Relaxed surfaces of Al2GeS (I-42d)

Miller indices refer to the conventional cell with roughly a = 5.6 Å, c = 11.4 Å. A slab's termination, or an adsorbate's site, needn't be the most stable one. Unless it was free, the lattice is the bulk crystal's, which may come from another functional.

A (116) slab (28 Al, 14 Ge and 14 S atoms), relaxed in r2SCAN with the first 20 atoms held:
56
Lattice="7.8671 0 0 0 13.0873 0 0 0 25.8205" pbc="T T F"
S 0 1.346 11.635
Ge 3.934 1.346 11.635
S 1.967 7.89 11.635
Ge 5.9 7.89 11.635
Al 0.006 3.737 12.057
Al 3.928 3.726 12.062
Al 1.961 10.28 12.057
Al 5.906 10.27 12.062
Ge 1.967 4.343 13.335
S 5.9 4.343 13.335
Ge 0 10.887 13.335
S 3.934 10.887 13.335
Al 3.939 0.19 13.758
Al 7.861 0.179 13.763
Al 1.973 6.723 13.763
Al 5.895 6.734 13.758
S 1.967 0.796 15.036
Ge 5.9 0.796 15.036
S 0 7.34 15.036
Ge 3.934 7.34 15.036
Al 7.738 0.674 7.863
Ge 5.47 1.584 7.863
Al 2.096 7.217 7.863
Ge 4.363 8.127 7.863
S 1.773 2.016 8.3
S 0.194 8.56 8.3
Al 1.793 4.503 8.65
Al 0.174 11.047 8.65
Al 5.875 3.717 9.007
Al 3.959 10.261 9.007
S 3.883 4.797 9.971
Ge 7.697 4.968 9.956
S 5.951 11.341 9.971
Ge 2.137 11.511 9.956
Al 5.738 0.689 10.141
Al 4.096 7.232 10.141
Al 2.019 0.863 10.276
Al 7.815 7.406 10.276
Al 1.741 3.176 15.409
Al 5.722 3.245 15.38
Al 0.226 9.72 15.409
Al 4.112 9.788 15.38
S 3.682 3.506 16.605
S 6.152 10.05 16.605
Ge 7.65 3.851 16.803
Ge 2.184 10.395 16.803
Al 3.437 5.651 17.065
Al 7.553 6.261 17.111
Al 6.397 12.194 17.065
Al 2.28 12.805 17.111
Ge 4.625 0.529 17.717
Ge 5.209 7.073 17.717
Al 6.721 1.859 17.77
Al 3.113 8.403 17.77
S 0.275 0.066 18.253
S 1.692 6.61 18.253

A (213) slab (40 Al, 20 Ge and 20 S atoms), relaxed in r2SCAN with the first 30 atoms held:
80
Lattice="12.439 0 0 -2.4878 13.5567 0 0 0 24.3042" pbc="T T F"
Ge 9.951 4.109 10.338
Ge 8.707 10.887 10.338
Al 1.862 2.581 10.591
Al 0.618 9.36 10.591
Ge 0 1.062 10.857
Ge -1.244 7.84 10.857
Al 3.117 6.315 11.114
Al 1.873 13.093 11.114
S 1.244 4.794 11.376
S 0 11.572 11.376
Al 5.601 3.274 11.642
Al 4.357 10.053 11.642
S 3.732 1.747 11.896
S 2.488 8.525 11.896
Al 8.078 0.226 12.158
Al 6.834 7.004 12.158
Ge 4.976 5.478 12.415
Ge 3.732 12.257 12.415
Al 9.326 3.951 12.668
Al 8.082 10.729 12.668
Ge 7.463 2.432 12.934
Ge 6.22 9.21 12.934
Al 11.824 0.906 13.191
Al 10.581 7.685 13.191
S 8.707 6.163 13.453
S 7.463 12.942 13.453
Al 0.626 4.644 13.719
Al -0.618 11.422 13.719
S 11.195 3.117 13.972
S 9.951 9.895 13.972
S 11.291 2.368 7.254
S 8.187 7.425 7.425
Al 0.614 3.565 7.74
S 6.91 3.654 7.844
S -1.161 12.487 7.819
S 0.216 5.798 7.91
Al 2.964 0.328 8.147
Al 1.931 7.4 8.136
Ge 0.924 9.616 8.095
Ge 2.81 2.74 8.277
Al 6.116 7.782 8.607
Al 2.883 10.924 8.6
Ge 4.067 6.431 8.673
Ge 2.754 13.379 8.73
Al 4.794 4.11 8.751
Al 8.356 5.265 8.764
S 5.111 10.09 9.279
Al 6.541 1.877 9.419
Al 10.722 2.015 9.401
Al 9.217 8.555 9.468
S 8.707 0.621 9.772
Al -1.849 12.44 9.929
Al 6.495 11.853 9.967
Al -0.613 5.635 10.077
S 7.595 6.994 10.173
Al 3.165 1.675 14.19
Al 1.824 8.588 14.341
Ge 0.035 6.89 14.476
Ge 1.249 0.128 14.599
Al 4.324 5.506 14.791
Al 2.951 12.142 14.778
Ge 2.507 3.84 15.075
Al 5.201 9.199 15.247
Al 6.477 2.465 15.258
Ge 1.07 10.693 15.313
S 4.882 0.84 15.459
S 3.586 7.621 15.542
Al 8.098 5.843 15.815
Al 6.649 12.643 15.801
Ge 8.581 1.504 15.932
Ge 7.323 8.247 15.912
Al 0.824 2.358 16.029
S 6.097 4.609 16.03
Al 8.792 10.23 16.025
S 4.763 11.323 16.021
Al 10.552 3.005 16.302
Al 11.263 6.091 16.363
Al 9.621 13.525 16.446
Ge 8.239 11.961 17.639
Ge 9.64 4.966 17.657

A (113) slab (32 Al, 16 Ge and 16 S atoms), relaxed in r2SCAN with the first 24 atoms held:
64
Lattice="7.8671 0 0 3.9336 16.3504 0 0 0 25.1471" pbc="T T F"
Ge 1.967 0.539 10.7
S 5.9 0.539 10.7
Al 3.928 6.311 11.044
Al 7.873 6.32 11.036
Ge 3.934 3.917 11.38
S 7.867 3.917 11.38
Al 5.895 9.697 11.717
Al 9.84 9.689 11.725
Ge 1.967 7.295 12.061
S 5.9 7.295 12.061
Al 3.928 13.067 12.405
Al 7.873 13.075 12.397
Ge 3.934 10.672 12.742
S 7.867 10.672 12.742
Al 1.961 0.103 13.078
Al 5.906 0.094 13.086
S 5.9 14.05 13.422
Ge 9.834 14.05 13.422
Al 3.939 3.481 13.759
Al 7.861 3.472 13.767
S 3.934 1.078 14.103
Ge 7.867 1.078 14.103
Al 1.961 6.859 14.439
Al 5.906 6.85 14.447
Al 3.356 10.146 7.53
Ge 5.403 2.849 7.671
Al 7.628 1.996 7.956
S 1.781 3.265 8.115
Al 5.76 5.202 8.134
Al 1.843 5.506 8.416
Ge 7.642 6.714 8.543
S 3.869 6.515 8.636
Al 10.147 12.389 8.729
Al 7.529 9.133 8.889
Ge 5.385 10.136 9.234
S 9.541 10.058 9.49
Al 3.962 16.148 9.518
Al 5.973 12.463 9.55
Ge 8.136 13.446 9.857
Al 7.885 15.816 10.035
S 4.011 13.722 10.097
Al 5.752 2.887 10.153
Al 1.981 2.935 10.411
S 1.988 4.416 14.716
Ge 5.843 4.442 14.94
Al 3.688 9.953 15.129
Al 7.861 10.139 15.158
S 3.891 7.706 15.382
Ge 7.876 7.75 15.61
Ge 5.689 11.159 15.608
Al 5.988 13.576 15.732
Al 10.255 13.308 15.827
S 9.806 11.016 16.139
Ge 8.241 14.534 16.168
Al 0.392 0.491 16.473
Al 4.119 0.62 16.514
S 4.174 14.426 16.782
Al 2.357 3.598 17.015
Al 6.859 6.06 17.085
Ge 4.662 4.872 17.371
S 6.236 1.053 17.538
Al 6.414 3.253 17.555
Ge 2.262 1.321 17.924
S 8.269 4.506 18.053

A (103) slab (16 Al, 8 Ge and 8 S atoms), relaxed in r2SCAN with the first 12 atoms held:
32
Lattice="5.5629 0 0 -2.7814 10.0821 0 0 0 26.0186" pbc="T T F"
Al -1.391 8.29 10.867
S 2.781 0.16 11.253
Al 1.382 2.105 11.643
S 2.781 4.05 12.034
Al 1.391 6.002 12.419
Ge 2.781 7.94 12.814
Al 1.399 9.885 13.204
Ge 0 1.748 13.595
Al 4.172 3.686 13.99
S 0 5.638 14.375
Al -1.399 7.583 14.766
S 0 9.528 15.156
Ge 3.096 0.878 6.834
Al -0.35 8.751 7.585
Al 1.838 2.647 8.074
S 2.721 4.865 8.104
Al 1.321 6.803 8.532
Al 4.411 0.506 8.867
S 3.001 8.573 8.861
Ge -0.002 2.486 9.646
Al 4.138 4.479 9.925
Ge -0.004 6.349 10.508
Al 1.371 1.319 15.486
Ge 2.709 3.273 15.889
Al 1.457 5.265 16.324
Ge 2.759 7.264 16.892
Al 1.396 9.383 17.086
Al 4.628 3.013 17.215
S 0.136 1.034 17.456
S 0.139 4.725 18.183
Al -0.738 6.901 18.165
Ge 1.16 8.183 19.165

A (112) slab (32 Al, 16 Ge and 16 S atoms), relaxed in r2SCAN with the first 32 atoms held:
64
Lattice="7.8671 0 0 0 13.7831 0 0 0 24.4218" pbc="T T F"
Al 0.006 2.21 10.199
Al 3.928 2.203 10.19
Al 5.906 5.649 10.19
Al 1.961 5.655 10.199
Al 0.006 9.101 10.199
Al 3.928 9.094 10.19
Al 1.961 12.547 10.199
Al 5.906 12.54 10.19
Ge 1.967 1.045 11.002
S 5.9 1.045 11.002
Ge 0 4.49 11.002
S 3.934 4.49 11.002
Ge 1.967 7.936 11.002
S 5.9 7.936 11.002
Ge 0 11.382 11.002
S 3.934 11.382 11.002
Al 1.973 1.002 13.42
Al 5.895 1.009 13.429
Al 7.861 4.448 13.42
Al 3.939 4.455 13.429
Al 1.973 7.894 13.42
Al 5.895 7.901 13.429
Al 3.939 11.346 13.429
Al 7.861 11.34 13.42
S 1.967 3.29 14.232
Ge 5.9 3.29 14.232
S 0 6.736 14.232
Ge 3.934 6.736 14.232
S 1.967 10.181 14.232
Ge 5.9 10.181 14.232
S 0 13.627 14.232
Ge 3.934 13.627 14.232
Al 0.647 5.786 6.111
Al 1.809 3.588 6.879
Al 1.53 8.094 6.868
Al 5.864 3.308 7.419
Al 5.703 10.264 7.492
Ge 3.744 2.275 7.637
Ge 6.493 5.596 7.611
Al 4.475 6.809 7.561
Ge 5.926 12.625 7.576
Al 3.818 13.69 7.58
Ge 3.664 9.076 7.651
S 0.01 2.173 7.768
S 1.97 12.438 7.816
S 7.577 9.058 7.914
S 2.444 5.661 7.966
Al 0.092 13.653 8.4
Al 0.225 6.893 16.646
Al 0.23 0.024 16.653
Al 2.277 3.296 16.673
Al 6.085 3.503 16.682
Al 4.447 7.05 16.747
Al 2.279 10.196 16.667
Al 6.067 10.408 16.685
Al 4.438 0.162 16.753
Ge 2.443 5.761 16.819
Ge 2.435 12.656 16.834
S 6.218 5.765 17.431
Ge 0.188 9.203 17.409
S 6.217 12.666 17.424
Ge 0.199 2.317 17.464
S 4.233 2.329 17.502
S 4.226 9.219 17.502

A (213) slab (20 Al, 10 Ge and 10 S atoms), relaxed in r2SCAN with the first 16 atoms held:
40
Lattice="6.8915 0 0 2.2452 12.2347 0 0 0 24.5577" pbc="T T F"
Ge 3.446 9.485 10.329
Al 3.488 1.264 10.585
S 6.892 11.382 10.848
Al 6.927 3.159 11.114
S 1.201 1.044 11.367
Al 3.481 5.045 11.63
Ge 4.646 2.941 11.886
Al 6.934 6.944 12.14
Ge 1.201 4.838 12.406
Al 3.488 8.852 12.662
S 4.646 6.735 12.925
Al 6.927 10.747 13.191
S 8.092 8.632 13.444
Al 1.236 0.398 13.707
Ge 4.646 10.529 13.963
Al 4.689 2.298 14.217
Ge 2.244 11.717 7.385
Al 5.698 5.988 7.912
Al 4.667 11.786 7.903
Al 6.104 1.639 7.985
Ge 3.644 1.696 8.067
Al 2.457 3.649 8.716
S 7.068 3.681 8.818
S 3.391 5.662 9.33
Al 5.723 9.852 9.324
Al 2.1 7.691 9.521
Ge 6.612 7.557 9.714
Al 2.196 11.556 9.885
Ge 5.853 0.205 14.527
Al 1.054 3.904 14.73
S 2.361 2.032 14.919
Al 4.719 5.954 15.168
S 5.756 3.903 15.539
Ge 2.284 5.809 15.543
Al 8.128 8.055 15.762
Ge 5.673 8.044 16.128
Al 4.484 10.139 16.452
Al 7.566 11.265 16.552
S 2.256 9.675 17.111
S 5.748 11.439 17.764

A (101) slab (12 Al, 6 Ge and 6 S atoms), relaxed in r2SCAN with the first 10 atoms held:
24
Lattice="5.5629 0 0 -2.7814 6.3053 0 0 0 28.2657" pbc="T T F"
Al -1.391 4.511 11.321
S 0 2.624 11.952
Al 4.164 0.741 12.576
S 2.781 5.164 13.2
Al 1.391 3.277 13.832
Ge 2.781 1.397 14.449
Al -1.382 5.82 15.073
Ge 0 3.937 15.697
Al 4.172 2.057 16.313
S 0 0.17 16.945
S 0.191 5.027 6.967
Al -0.917 3.514 8.086
S -0.03 1.394 8.21
Al 1.363 5.827 8.71
Ge 2.705 3.902 9.476
Al 1.391 1.903 9.975
Ge 2.814 0.063 10.711
Al 1.391 4.613 17.544
S 2.786 2.66 18.214
Al 1.275 0.848 18.898
Ge -0.127 5.186 19.415
Al -1.042 2.968 19.799
Al 4.267 0.073 20.671
Ge 0.437 1.597 21.18

A (111) slab (24 Al, 12 Ge and 12 S atoms), relaxed in r2SCAN with the first 18 atoms held:
48
Lattice="7.8671 0 0 -3.9336 11.9814 0 0 0 25.0556" pbc="T T F"
Al 0.006 0.692 10.665
Al 3.928 0.689 10.676
Ge 1.967 2.027 11.134
S 5.9 2.027 11.134
Al -1.961 9.352 11.604
Al 1.961 9.356 11.593
Ge 0 10.69 12.063
S 3.934 10.69 12.063
Al -0.006 6.034 12.533
Al 3.939 6.037 12.522
Ge -1.967 7.372 12.992
S 1.967 7.372 12.992
Al 1.961 2.719 13.451
Al 5.906 2.715 13.462
Ge 0 4.054 13.921
S 3.934 4.054 13.921
Al 0.006 11.382 14.38
Al 3.928 11.379 14.391
Ge 5.948 4.653 7.155
Al -0.26 2.88 7.441
S 1.744 4.049 7.569
Al 0.228 5.881 8.101
Ge 7.584 0.355 8.155
S 3.846 0.091 8.363
Al 1.796 10.696 8.374
Al -2.163 11.13 8.567
Ge 1.593 8.349 8.996
Al 3.863 7.605 9.204
S -2.106 8.969 9.282
Al 6.042 4.128 9.679
Al 2.131 4.015 9.794
Ge 4.052 5.406 10.22
S 0.146 5.206 10.398
S 1.948 0.728 14.785
Ge 5.893 0.732 14.986
Al -1.984 8.046 15.333
Al 1.775 8.24 15.292
S -0.124 9.449 15.784
Ge 3.891 9.38 15.899
Ge 1.646 5.913 16.15
Al 3.773 4.598 16.316
Al -0.455 4.769 16.31
S 5.598 6.076 16.68
Al 5.452 2.016 17.04
Al 3.991 11.461 17.143
Al 1.515 1.701 17.221
S -0.424 3.001 17.721
Ge 3.505 2.9 18.164
